Relaxed surfaces of Bi2WO6 (Aea2)

Miller indices refer to the conventional cell with roughly a = 5.4 Å, b = 16.4 Å, c = 5.5 Å. A slab's termination, or an adsorbate's site, needn't be the most stable one. Unless it was free, the lattice is the bulk crystal's, which may come from another functional.

A (010) slab (12 Bi, 36 O and 6 W atoms), relaxed in r2SCAN+rVV10 with the first 22 atoms held:
54
Lattice="5.4739 0 0 0 5.474 0 0 0 39.3447" pbc="T T F"
O 1.431 1.163 15.583
O 4.168 1.163 15.566
O 1.306 3.9 15.583
O 4.042 3.9 15.566
Bi 5.354 2.701 16.843
Bi 2.857 5.438 16.843
O 3.134 2.174 17.886
O 5.077 4.911 17.886
O 1.345 0.976 19.353
O 1.392 3.713 19.353
W 2.737 2.558 19.672
W 0 5.295 19.672
O 4.129 0.976 19.992
O 4.082 3.713 19.992
O 2.34 2.174 21.458
O 0.397 4.911 21.458
Bi 0.12 2.701 22.502
Bi 2.617 5.438 22.502
O 1.306 1.163 23.779
O 4.042 1.163 23.762
O 1.431 3.9 23.779
O 4.168 3.9 23.762
O 3.635 1.022 7.425
O 4.576 3.759 7.425
Bi 5.107 0.023 8.413
Bi 3.104 2.76 8.413
O 4.747 2.206 9.796
O 3.464 4.943 9.796
O 1.319 0.874 11.015
O 1.418 3.611 11.015
W 0.009 2.593 11.478
W 2.728 5.33 11.478
O 3.91 1.106 11.959
O 4.301 3.843 11.959
O 0.482 2.123 13.207
O 2.255 4.86 13.207
Bi 2.624 2.682 14.311
Bi 0.113 5.419 14.311
Bi 2.85 2.682 25.034
Bi 5.361 5.419 25.034
O 4.991 2.123 26.137
O 3.219 4.86 26.137
O 1.564 1.106 27.386
O 1.173 3.843 27.386
W 5.465 2.593 27.867
W 2.746 5.33 27.867
O 4.155 0.874 28.33
O 4.056 3.611 28.33
O 0.727 2.206 29.549
O 2.01 4.943 29.549
Bi 0.367 0.023 30.932
Bi 2.37 2.76 30.932
O 1.839 1.022 31.92
O 0.898 3.759 31.92
